Relaxed structures from a DFT study of interstitial O in amorphous InGaZnO4 of low density (4.75 g/cm³)

They can include metastable forms and reference structures, such as a clean host or a free molecule. Learned potentials proposed many of the starting structures, and made any amorphous part.

A periodic cell (Ga24In24O97Zn24), relaxed in r2SCAN:
169
Lattice="13.9184 0 0 0 13.9184 0 0 0 13.9184" pbc="T T T"
O 4.179 0.509 0.034
O 6.416 2.153 0.12
In 13.277 4.254 0.169
O 1.997 6.706 0.2
Ga 10.338 10.722 0.412
O 12.219 11.534 0.439
O 9.739 12.519 0.494
O 0.542 0.25 0.599
O 13.317 8.711 0.617
O 5.873 11.824 0.565
In 0.336 10.56 0.794
In 6.092 0.116 0.963
O 11.43 0.687 0.955
O 9.091 2.793 0.965
O 6.583 5.111 1.225
O 10.512 7.053 1.282
In 7.058 10.358 1.298
Zn 7.329 3.322 1.539
O 13.405 5.734 1.545
Ga 13.149 1.076 1.578
O 12.796 2.883 1.632
In 0.697 7.381 1.68
O 4.627 7.843 1.717
O 7.487 8.437 1.805
O 2.404 12.386 1.929
Zn 9.762 13.829 1.941
In 10.762 2.806 2.095
O 1.936 9.186 2.135
O 10.357 10.049 2.164
O 7.803 0.268 2.311
Zn 11.795 6.037 2.428
In 6.352 6.774 2.43
Zn 11.98 11.439 2.404
In 9.378 8.04 2.689
O 13.821 11.075 2.769
Ga 3.591 8.796 2.853
O 5.292 13.283 2.921
O 7.802 11.384 3.004
Ga 3.852 12.188 3.027
O 10.877 4.504 3.229
O 10.672 12.518 3.229
O 13.396 0.478 3.276
O 4.55 10.434 3.345
O 7.372 3.084 3.443
O 10.339 1.305 3.526
O 8.299 6.251 3.527
In 0.832 12.85 3.538
Ga 7.017 12.958 3.517
O 13.9 7.865 3.659
Zn 0.788 9.586 3.737
Ga 9.511 11.025 3.721
O 10.964 7.048 4.006
O 5.543 5.734 4.094
In 8.442 1.562 4.303
Ga 9.882 5.56 4.317
O 9.091 9.26 4.328
O 3.457 8.023 4.527
O 2.736 12.649 4.507
In 11.752 13.795 4.563
In 7.194 4.641 4.734
Zn 12.335 8.148 4.667
Ga 5.327 10.031 5.024
O 13.38 12.56 5.136
O 7.492 13.766 5.051
O 6.303 8.449 5.175
O 1.313 10.228 5.488
O 9.932 11.454 5.484
In 4.98 6.859 5.69
Ga 7.918 9.25 5.709
O 6.87 10.879 5.683
O 9.116 4.808 5.757
O 12.171 9.496 5.942
Ga 2.64 11.536 5.93
O 7.817 2.273 6.195
O 3.999 10.327 6.221
Zn 13.419 11.006 6.211
O 10.746 0.335 6.278
In 2.531 8.656 6.328
Ga 10.612 10.146 6.601
O 6.567 4.557 6.78
Zn 9.706 12.775 6.908
In 6.866 0.621 6.965
O 6.45 6.016 7.096
O 9.1 9.15 7.109
O 5.357 12.956 7.099
O 3.788 7.311 7.274
Ga 6.726 11.731 7.321
In 8.607 3.725 7.474
O 2.297 12.127 7.609
O 8.027 12.966 7.759
Zn 11.113 1.242 7.872
O 13.613 11.209 8.084
O 10.601 11.313 8.114
Zn 3.836 13.071 8.15
O 10.19 2.758 8.345
O 1.931 9.086 8.272
O 6.976 10.418 8.58
Ga 1.365 10.796 8.634
O 6.073 1.352 8.715
Zn 8.935 10.249 8.772
Zn 5.967 5.915 8.949
Zn 3.618 8.303 9.023
Zn 12.27 12.224 9.019
O 12.167 0.293 9.141
O 7.861 3.774 9.454
O 5.101 4.249 9.484
Ga 6.283 2.89 9.694
O 3.62 0.037 9.797
O 4.294 9.925 9.886
Zn 5.665 0.097 10.14
O 4.552 6.932 10.095
Ga 5.979 10.527 10.114
O 0.563 2.127 10.214
Zn 9.761 3.015 10.226
O 7.159 6.708 10.329
Zn 2.355 1.377 10.376
Ga 12.715 1.478 10.434
O 1.735 11.126 10.399
O 9.94 5.078 10.514
O 9.524 9.826 10.516
O 6.118 12.255 10.741
O 11.788 3.018 10.792
O 12.508 11.287 10.754
O 2.009 5.631 10.903
In 3.94 4.974 10.992
Zn 2.699 12.683 10.952
Ga 8.358 5.646 11.177
O 5.963 1.82 11.29
O 3.063 2.923 11.324
Ga 5.788 7.634 11.282
Ga 10.859 10.832 11.264
In 1.058 3.817 11.363
In 11.758 5.048 11.404
O 6.584 9.306 11.436
Zn 3.233 10.119 11.569
Zn 0.221 10.708 11.559
O 9.034 2.063 11.849
O 13.908 8.726 11.791
O 10.18 12.452 11.806
O 1.946 0.245 12.074
O 12.818 0.502 12.05
In 8.58 8.935 12.114
O 13.655 5.251 12.212
In 1.379 7.195 12.164
O 11.571 7.03 12.338
O 3.125 8.393 12.274
O 3.728 11.848 12.408
Ga 7.414 1.594 12.498
O 7.672 4.49 12.456
O 8.789 6.955 12.604
Zn 5.612 12.201 12.612
O 10.942 9.673 12.837
Ga 0.472 1.026 12.851
In 4.452 2.274 12.864
O 4.7 4.344 12.851
Ga 12.454 8.505 12.905
Zn 8.555 12.458 12.858
O 5.571 6.918 12.955
O 7.145 13.709 12.951
Zn 9.389 3.472 13.139
O 1.149 11.448 13.146
O 0.616 2.831 13.166
In 11.516 13.28 13.247
O 10.954 4.639 13.431
Ga 6.237 5.227 13.375
Ga 10.305 6.435 13.546
O 8.481 10.401 13.604
In 2.538 12.995 13.841
Zn 3.83 7.5 13.879

A periodic cell (Ga24In24O97Zn24), relaxed in HSE06:
169
Lattice="13.9184 0 0 0 13.9184 0 0 0 13.9184" pbc="T T T"
O 4.184 0.513 0.012
O 6.421 2.143 0.103
In 13.275 4.261 0.173
O 1.99 6.719 0.197
Ga 10.354 10.722 0.418
O 12.22 11.545 0.458
O 9.749 12.512 0.512
O 0.537 0.276 0.617
O 13.339 8.719 0.601
O 5.916 11.812 0.551
In 0.314 10.575 0.784
In 6.089 0.109 0.938
O 11.436 0.674 0.986
O 9.102 2.84 0.999
O 6.549 5.112 1.222
O 10.513 7.046 1.304
In 7.093 10.36 1.299
Zn 7.315 3.327 1.539
O 13.406 5.738 1.542
Ga 13.148 1.095 1.597
O 12.764 2.892 1.62
In 0.694 7.384 1.673
O 4.631 7.847 1.729
O 7.485 8.44 1.815
O 2.404 12.407 1.921
Zn 9.767 13.816 1.964
In 10.754 2.814 2.139
O 1.941 9.166 2.141
O 10.357 10.054 2.172
O 7.789 0.265 2.292
In 6.349 6.774 2.416
Zn 11.978 11.432 2.426
Zn 11.803 6.033 2.452
In 9.372 8.03 2.695
O 13.834 11.085 2.754
Ga 3.591 8.791 2.864
O 5.279 13.273 2.882
O 7.804 11.394 3
Ga 3.84 12.186 3.023
O 13.407 0.502 3.295
O 10.899 4.5 3.272
O 10.679 12.515 3.263
O 4.531 10.436 3.363
O 10.31 1.309 3.547
O 7.334 3.087 3.45
O 8.303 6.236 3.508
In 0.828 12.861 3.528
Ga 6.997 12.96 3.491
O 13.888 7.859 3.647
Zn 0.782 9.58 3.719
Ga 9.502 11.018 3.728
O 10.953 7.048 4.027
O 5.551 5.761 4.089
In 8.395 1.558 4.276
Ga 9.879 5.562 4.325
O 9.059 9.254 4.315
O 3.454 8.019 4.534
O 2.72 12.641 4.496
In 11.766 13.806 4.565
In 7.183 4.655 4.719
Zn 12.346 8.115 4.699
Ga 5.318 10.025 5.036
O 7.428 13.786 5.02
O 13.379 12.546 5.105
O 6.289 8.448 5.214
O 1.31 10.209 5.478
O 9.901 11.422 5.494
In 4.971 6.856 5.69
Ga 7.912 9.248 5.716
O 6.859 10.867 5.692
O 9.089 4.824 5.753
O 12.164 9.489 5.947
Ga 2.622 11.522 5.912
O 7.845 2.24 6.19
O 3.981 10.321 6.214
Zn 13.418 11.001 6.205
O 10.824 0.297 6.307
In 2.528 8.653 6.324
Ga 10.606 10.128 6.604
O 6.556 4.548 6.75
Zn 9.733 12.764 6.912
In 6.856 0.619 6.952
O 6.408 5.964 7.085
O 9.101 9.126 7.107
O 5.362 12.954 7.113
O 3.761 7.292 7.254
Ga 6.739 11.741 7.317
In 8.627 3.699 7.438
O 2.291 12.123 7.584
O 8.034 12.984 7.721
Zn 11.167 1.279 7.862
O 13.627 11.223 8.074
O 10.605 11.296 8.109
Zn 3.808 13.107 8.112
O 10.235 2.797 8.311
O 1.932 9.086 8.258
O 6.999 10.442 8.585
Ga 1.371 10.794 8.621
O 6.035 1.332 8.688
Zn 8.954 10.224 8.777
Zn 5.998 5.881 8.961
Zn 3.62 8.273 9.008
Zn 12.285 12.233 9.018
O 12.183 0.31 9.157
O 7.862 3.709 9.39
O 5.105 4.227 9.486
Ga 6.279 2.861 9.662
O 3.585 0.035 9.782
O 4.318 9.876 9.889
Zn 5.633 0.088 10.126
O 4.56 6.904 10.097
Ga 5.986 10.518 10.102
O 0.548 2.149 10.239
Zn 9.749 3.039 10.197
O 7.167 6.704 10.338
Zn 2.339 1.386 10.382
O 1.749 11.119 10.384
Ga 12.704 1.49 10.458
O 9.931 5.103 10.519
O 9.536 9.843 10.536
O 12.516 11.277 10.742
O 6.084 12.243 10.734
O 11.764 3.023 10.789
O 2.015 5.623 10.938
In 3.937 4.955 10.975
Zn 2.684 12.688 10.961
Ga 8.387 5.705 11.224
O 5.961 1.808 11.273
O 3.059 2.92 11.338
Ga 5.784 7.628 11.275
Ga 10.877 10.841 11.281
In 1.06 3.819 11.39
In 11.745 5.039 11.406
O 6.595 9.295 11.423
Zn 0.235 10.703 11.544
Zn 3.247 10.12 11.552
O 9.016 2.09 11.849
O 0.013 8.714 11.786
O 10.213 12.457 11.839
O 1.926 0.245 12.084
O 12.807 0.531 12.085
In 8.575 8.961 12.109
O 13.633 5.219 12.207
In 1.41 7.209 12.165
O 11.593 7.03 12.347
O 3.135 8.402 12.282
O 3.712 11.85 12.417
Ga 7.408 1.582 12.479
O 7.691 4.54 12.475
O 8.826 7.005 12.616
Zn 5.6 12.186 12.609
O 4.714 4.336 12.821
O 10.979 9.688 12.845
Ga 0.471 1.043 12.87
In 4.466 2.276 12.854
Ga 12.475 8.505 12.891
Zn 8.578 12.472 12.877
O 7.15 13.704 12.937
O 5.573 6.922 12.95
O 0.625 2.843 13.191
Zn 9.381 3.478 13.155
O 1.133 11.462 13.152
In 11.528 13.288 13.279
O 10.948 4.657 13.424
Ga 6.229 5.233 13.37
Ga 10.332 6.453 13.559
O 8.505 10.393 13.611
In 2.532 13.002 13.838
Zn 3.835 7.509 13.889

A periodic cell (Ga24In24O97Zn24, charge -1, net moment 1 μB), relaxed in r2SCAN:
169
Lattice="13.9184 0 0 0 13.9184 0 0 0 13.9184" pbc="T T T"
O 4.176 0.528 0.014
O 6.422 2.187 0.158
In 13.259 4.285 0.195
O 1.964 6.709 0.223
Ga 10.315 10.738 0.398
O 12.205 11.527 0.416
O 9.729 12.539 0.496
O 0.56 0.285 0.632
O 13.296 8.726 0.607
O 5.855 11.83 0.573
In 0.357 10.553 0.775
In 6.085 0.144 0.951
O 11.431 0.703 0.965
O 9.067 2.846 1.032
O 6.571 5.14 1.207
O 10.49 7.06 1.315
In 7.039 10.372 1.322
Ga 13.146 1.103 1.588
O 13.335 5.745 1.601
O 12.779 2.909 1.657
Zn 7.322 3.4 1.65
In 0.645 7.385 1.694
O 4.612 7.805 1.701
O 7.442 8.457 1.823
O 2.395 12.363 1.894
Zn 9.764 13.829 1.957
In 10.754 2.809 2.141
O 1.907 9.177 2.133
O 10.328 10.063 2.148
O 7.803 0.311 2.316
Zn 11.974 11.388 2.384
Zn 11.722 6.011 2.516
In 6.346 6.74 2.504
In 9.338 8.055 2.714
O 13.821 11.077 2.734
Ga 3.578 8.779 2.821
O 5.257 13.305 2.864
O 7.793 11.456 2.998
Ga 3.846 12.179 2.993
O 10.704 12.509 3.217
O 13.423 0.517 3.283
O 10.777 4.486 3.311
O 4.543 10.433 3.296
O 10.347 1.272 3.539
O 8.243 6.366 3.536
In 0.841 12.857 3.484
Ga 6.968 13.012 3.515
O 7.415 3.253 3.579
O 13.82 7.902 3.662
Zn 0.757 9.597 3.739
Ga 9.493 11.074 3.721
O 5.462 5.689 4.102
O 10.881 7.004 4.074
In 8.42 1.627 4.258
Ga 9.689 5.532 4.337
O 9.089 9.323 4.333
O 3.451 8.065 4.515
O 2.738 12.657 4.469
In 11.787 13.785 4.546
Zn 12.235 8.157 4.67
O 7.257 0.044 4.998
Ga 5.289 10.044 4.995
In 6.91 4.579 5.144
O 13.422 12.541 5.078
O 6.282 8.48 5.153
O 1.297 10.257 5.478
O 9.855 11.553 5.487
O 6.825 10.929 5.631
In 4.962 6.883 5.711
Ga 7.882 9.3 5.693
O 8.953 4.825 5.837
O 12.104 9.565 5.894
Ga 2.624 11.578 5.918
O 3.976 10.359 6.201
Zn 13.4 11.026 6.199
In 2.5 8.694 6.312
O 11.104 0.16 6.429
O 8.816 1.722 6.356
O 6.858 2.911 6.534
Ga 10.558 10.232 6.58
In 6.868 0.767 6.948
O 6.295 5.763 6.854
Zn 9.711 12.886 6.939
O 5.322 13.03 7.045
O 9.061 9.216 7.094
O 3.697 7.325 7.256
Ga 6.69 11.819 7.256
In 8.818 3.543 7.465
O 2.293 12.171 7.6
O 8 13.026 7.69
Zn 11.218 1.327 7.858
O 13.598 11.251 8.068
O 10.574 11.356 8.12
Zn 3.844 13.129 8.137
O 1.904 9.126 8.264
O 10.517 2.916 8.435
O 6.938 10.497 8.525
Ga 1.352 10.836 8.616
Zn 6.057 5.801 8.718
O 6.079 1.253 8.782
Zn 8.892 10.327 8.752
Zn 3.596 8.291 8.996
Zn 12.254 12.273 8.999
O 12.168 0.322 9.209
O 7.977 3.583 9.397
O 5.19 4.2 9.463
Ga 6.344 2.821 9.676
O 3.615 0.032 9.818
O 4.278 9.909 9.876
O 4.58 6.895 9.989
Ga 5.967 10.512 10.074
Zn 5.676 0.049 10.203
O 0.568 2.153 10.249
O 7.175 6.595 10.213
Zn 9.825 3.017 10.283
Zn 2.359 1.386 10.386
O 1.719 11.138 10.389
Ga 12.723 1.498 10.489
O 9.961 5.083 10.534
O 9.498 9.874 10.491
O 12.496 11.299 10.73
O 6.136 12.208 10.785
In 3.989 4.976 10.918
O 2.042 5.633 10.917
O 11.822 3.026 10.954
Zn 2.678 12.685 10.953
Ga 8.387 5.669 11.185
Ga 5.839 7.561 11.156
Ga 10.843 10.866 11.236
O 5.992 1.82 11.319
O 3.081 2.934 11.311
O 6.616 9.241 11.324
In 1.088 3.837 11.403
In 11.772 5.075 11.44
Zn 3.218 10.107 11.545
Zn 0.203 10.719 11.542
O 13.893 8.736 11.785
O 10.173 12.478 11.81
O 9.066 2.072 11.915
O 1.939 0.262 12.082
O 12.836 0.504 12.093
In 8.581 8.974 12.102
O 13.679 5.294 12.244
In 1.353 7.182 12.181
O 3.078 8.397 12.284
O 11.56 7.049 12.355
O 3.713 11.838 12.401
Ga 7.429 1.622 12.539
O 7.695 4.513 12.459
O 8.791 6.989 12.587
Zn 5.602 12.163 12.631
O 4.71 4.364 12.814
O 10.908 9.688 12.813
Ga 0.483 1.054 12.882
In 4.475 2.299 12.856
O 5.573 6.919 12.862
Ga 12.436 8.537 12.894
Zn 8.544 12.479 12.856
O 7.141 13.73 12.965
O 1.125 11.477 13.128
O 0.619 2.862 13.204
Zn 9.383 3.499 13.195
In 11.513 13.29 13.259
Ga 6.24 5.247 13.358
O 10.952 4.672 13.463
Ga 10.293 6.466 13.572
O 8.45 10.429 13.598
Zn 3.835 7.491 13.85
In 2.543 13.006 13.824

A periodic cell (Ga24In24O97Zn24, charge -1, net moment 1 μB), relaxed in HSE06:
169
Lattice="13.9184 0 0 0 13.9184 0 0 0 13.9184" pbc="T T T"
O 6.426 2.175 0.141
In 13.256 4.292 0.203
O 1.954 6.711 0.227
Ga 10.334 10.736 0.401
O 12.209 11.534 0.431
O 9.742 12.531 0.508
O 0.555 0.309 0.649
O 13.318 8.727 0.595
O 5.902 11.823 0.56
In 0.339 10.559 0.772
In 6.084 0.137 0.929
O 11.441 0.686 0.979
O 9.075 2.883 1.055
O 6.542 5.144 1.203
O 10.49 7.062 1.323
In 7.079 10.378 1.319
Ga 13.139 1.119 1.605
O 12.745 2.916 1.649
O 13.333 5.744 1.606
Zn 7.311 3.412 1.65
In 0.64 7.381 1.693
O 4.615 7.804 1.721
O 7.439 8.466 1.828
O 2.393 12.391 1.893
Zn 9.771 13.825 1.967
O 1.911 9.158 2.141
In 10.741 2.827 2.175
O 10.33 10.072 2.153
O 7.79 0.307 2.296
Zn 11.974 11.398 2.399
Zn 11.719 6.012 2.534
In 6.348 6.738 2.499
In 9.332 8.054 2.711
O 13.832 11.088 2.724
Ga 3.577 8.773 2.836
O 5.248 13.293 2.834
O 7.795 11.465 2.998
Ga 3.833 12.183 2.996
O 10.706 12.513 3.244
O 13.425 0.531 3.299
O 10.778 4.489 3.346
O 4.519 10.438 3.32
O 10.321 1.279 3.539
O 8.25 6.369 3.502
In 0.833 12.867 3.485
Ga 6.955 13.016 3.491
O 7.383 3.25 3.582
O 13.813 7.894 3.656
Zn 0.751 9.589 3.725
Ga 9.489 11.069 3.725
O 5.473 5.702 4.106
O 10.868 7.005 4.093
In 8.385 1.623 4.231
Ga 9.672 5.542 4.344
O 9.062 9.319 4.319
O 3.446 8.057 4.525
O 2.719 12.654 4.467
In 11.792 13.797 4.551
Zn 12.247 8.121 4.704
O 7.219 0.057 4.971
Ga 5.283 10.042 5.007
O 13.409 12.531 5.058
In 6.877 4.56 5.153
O 6.27 8.483 5.183
O 1.296 10.24 5.47
O 9.849 11.521 5.491
O 6.817 10.919 5.644
In 4.957 6.88 5.712
Ga 7.878 9.3 5.694
O 8.914 4.84 5.833
O 12.103 9.546 5.912
Ga 2.609 11.564 5.906
O 3.96 10.354 6.196
Zn 13.399 11.017 6.194
O 8.75 1.757 6.315
In 2.501 8.69 6.311
O 11.097 0.18 6.414
O 6.824 2.897 6.524
Ga 10.557 10.211 6.585
O 6.266 5.749 6.849
In 6.848 0.761 6.928
Zn 9.732 12.869 6.932
O 9.061 9.197 7.091
O 5.324 13.027 7.058
O 3.679 7.312 7.242
Ga 6.701 11.828 7.256
In 8.826 3.54 7.438
O 2.288 12.168 7.58
O 8.005 13.046 7.651
Zn 11.279 1.335 7.853
O 10.578 11.346 8.113
O 13.614 11.26 8.059
Zn 3.816 13.162 8.107
O 1.906 9.126 8.251
O 10.518 2.917 8.392
O 6.959 10.522 8.534
Ga 1.36 10.834 8.607
Zn 6.056 5.784 8.72
O 6.067 1.243 8.764
Zn 8.91 10.303 8.757
Zn 3.596 8.267 8.986
Zn 12.274 12.27 9.005
O 12.204 0.331 9.214
O 7.976 3.556 9.351
O 5.186 4.183 9.467
Ga 6.344 2.807 9.65
O 3.588 0.032 9.806
O 4.3 9.866 9.885
O 4.579 6.873 10
Ga 5.972 10.505 10.068
Zn 5.654 0.048 10.189
O 7.177 6.592 10.214
O 0.563 2.175 10.271
Zn 9.819 3.035 10.251
Zn 2.352 1.396 10.398
O 1.732 11.133 10.378
Ga 12.724 1.508 10.505
O 9.962 5.103 10.531
O 9.513 9.883 10.509
O 12.506 11.282 10.724
O 6.101 12.2 10.777
O 11.802 3.029 10.929
In 3.987 4.959 10.912
O 2.049 5.624 10.951
Zn 2.67 12.69 10.964
Ga 8.405 5.706 11.2
Ga 5.84 7.555 11.152
O 5.991 1.816 11.304
O 3.078 2.933 11.334
O 6.63 9.232 11.312
Ga 10.862 10.865 11.255
In 1.091 3.839 11.429
In 11.763 5.063 11.443
Zn 3.231 10.105 11.54
Zn 0.22 10.708 11.534
O 13.914 8.719 11.784
O 10.207 12.477 11.836
O 9.047 2.097 11.91
O 1.922 0.259 12.095
O 12.83 0.527 12.116
In 8.578 8.989 12.095
O 13.661 5.265 12.242
In 1.379 7.188 12.188
O 3.078 8.407 12.306
O 11.581 7.044 12.361
O 3.698 11.84 12.415
Ga 7.424 1.612 12.52
O 7.712 4.558 12.471
O 8.824 7.024 12.581
Zn 5.588 12.155 12.629
O 4.729 4.358 12.791
O 10.944 9.696 12.82
Ga 0.481 1.067 12.9
In 4.492 2.302 12.852
O 5.576 6.925 12.858
Ga 12.456 8.531 12.885
Zn 8.568 12.49 12.87
O 7.15 13.726 12.951
O 1.113 11.483 13.14
O 0.617 2.872 13.223
Zn 9.373 3.506 13.204
In 11.529 13.292 13.281
Ga 6.238 5.257 13.352
O 10.948 4.685 13.456
Ga 10.312 6.48 13.576
O 8.477 10.419 13.597
In 2.536 13.012 13.827
O 4.182 0.53 13.913
Zn 3.839 7.498 13.867

A periodic cell (Ga24In24O97Zn24, charge -2), relaxed in r2SCAN:
169
Lattice="13.9184 0 0 0 13.9184 0 0 0 13.9184" pbc="T T T"
O 6.314 2.167 0.091
O 1.54 6.236 0.176
In 0.139 4.478 0.389
O 13.326 8.72 0.528
Ga 10.353 10.782 0.491
O 12.23 11.525 0.512
O 9.809 12.6 0.519
O 0.565 0.28 0.566
O 5.809 11.806 0.588
In 6.006 0.106 0.923
In 0.446 10.502 0.902
O 11.495 0.801 0.963
O 9.001 2.656 0.959
O 6.458 5.072 1.35
O 12.949 2.979 1.423
O 10.478 7.204 1.374
In 7.044 10.408 1.392
Ga 13.236 1.17 1.577
Zn 7.295 3.27 1.644
In 0.587 7.421 1.732
O 4.416 7.588 1.734
In 10.852 2.91 1.785
Zn 9.746 0.045 1.933
O 13.424 5.69 1.903
O 7.357 8.463 1.884
O 1.903 9.139 1.924
O 2.379 12.423 1.925
O 7.771 0.216 2.086
O 10.304 10.097 2.237
Zn 11.731 6.128 2.527
Zn 12.014 11.411 2.495
In 6.194 6.747 2.686
In 9.238 8.056 2.8
Ga 3.562 8.697 2.914
O 13.86 11.074 2.861
O 5.29 13.344 2.947
O 10.696 4.533 3.006
Ga 3.846 12.226 3.002
O 7.762 11.448 3.11
O 4.466 10.464 3.201
O 10.677 12.581 3.193
O 13.462 0.548 3.268
O 10.424 1.432 3.408
O 7.343 2.855 3.518
O 13.483 8.101 3.489
Ga 7.081 13.143 3.465
O 8.163 6.317 3.56
In 0.822 12.85 3.605
Zn 0.879 9.425 3.849
Ga 9.489 11.074 3.781
Ga 9.652 5.426 4.199
O 10.8 6.934 4.163
O 5.47 5.504 4.341
O 2.461 8.111 4.271
O 5.356 8.207 4.256
O 9.129 9.303 4.454
O 2.758 12.688 4.518
In 11.723 13.896 4.49
In 8.792 1.784 4.617
Zn 12.047 8.253 4.689
Ga 5.402 9.937 4.787
In 6.893 4.202 4.976
O 7.681 13.88 5.003
O 13.319 12.719 5.209
O 9.089 4.23 5.467
O 1.322 10.328 5.538
O 10.046 11.606 5.474
O 6.896 10.523 5.701
O 12.228 9.625 5.948
Ga 2.739 11.491 5.893
In 5.606 6.811 5.97
Ga 8.171 9.04 6.004
O 4.086 10.246 6.039
O 10.516 0.649 6.119
In 2.685 8.569 6.238
Zn 13.524 11.098 6.199
O 7.501 2.335 6.285
O 7.287 7.666 6.624
Ga 10.788 10.418 6.689
Zn 9.646 12.945 6.801
In 6.781 0.507 6.897
O 5.323 12.829 6.927
O 6.709 4.989 6.993
O 4.027 7.31 7.19
Ga 6.669 11.564 7.209
O 9.412 9.401 7.311
In 8.51 3.769 7.481
O 2.428 12.015 7.613
O 7.956 12.845 7.652
Zn 11.062 1.271 7.855
O 13.693 11.226 8.105
O 10.689 11.677 8.116
Zn 3.913 13.042 8.134
O 2.046 8.999 8.176
O 10.068 2.758 8.34
O 6.99 10.435 8.609
Ga 1.441 10.689 8.585
O 5.996 1.183 8.7
Zn 6.401 5.473 8.85
Zn 8.979 10.554 8.811
Zn 3.731 8.201 8.945
Zn 12.375 12.296 9.032
O 12.181 0.376 9.087
O 7.71 3.701 9.439
O 5.036 4.161 9.408
Ga 6.152 2.746 9.662
O 3.585 13.86 9.785
O 4.314 9.786 9.968
Ga 5.986 10.451 10.124
Zn 5.613 -0.001 10.206
O 0.539 2.112 10.226
Zn 9.671 3.031 10.24
O 7.175 6.588 10.248
O 4.495 6.918 10.191
Zn 2.347 1.322 10.358
O 1.75 10.983 10.387
Ga 12.681 1.496 10.457
O 9.88 5.041 10.634
O 9.502 10.061 10.561
O 11.689 2.985 10.793
O 12.552 11.359 10.78
O 6.079 12.169 10.778
In 3.937 4.997 10.919
O 1.964 5.623 10.866
Zn 2.663 12.577 10.942
O 3.089 2.904 11.193
Ga 5.869 7.548 11.208
O 5.859 1.747 11.276
In 1.076 3.804 11.317
Ga 8.367 5.732 11.325
Ga 10.892 10.976 11.315
O 6.65 9.228 11.405
Zn 3.195 9.987 11.587
Zn 0.225 10.631 11.576
In 11.651 4.896 11.689
O 13.805 8.653 11.691
O 8.89 2.105 11.829
O 10.251 12.603 11.857
O 1.927 0.192 12.014
O 12.861 0.594 12.097
In 1.21 7.085 12.19
In 8.633 9.079 12.16
O 13.612 5.109 12.262
O 3.681 11.755 12.415
Ga 7.31 1.564 12.499
O 7.54 4.592 12.522
O 11.549 6.965 12.489
O 2.85 8.375 12.519
O 8.767 7.085 12.637
Zn 5.574 12.102 12.637
Ga 0.552 1.107 12.848
O 4.59 4.374 12.846
O 10.908 9.73 12.841
In 4.35 2.295 12.851
O 5.573 6.939 12.931
Ga 12.394 8.516 12.885
Zn 8.614 12.573 12.923
O 7.088 13.677 12.911
O 1.029 2.861 13.215
Zn 9.103 3.508 13.182
O 1.068 11.439 13.167
In 11.627 13.306 13.338
Ga 6.102 5.238 13.501
O 10.611 4.671 13.561
Ga 10.211 6.492 13.684
O 8.48 10.493 13.688
In 2.483 12.957 13.82
O 4.101 0.501 13.914
Zn 3.903 7.588 13.854
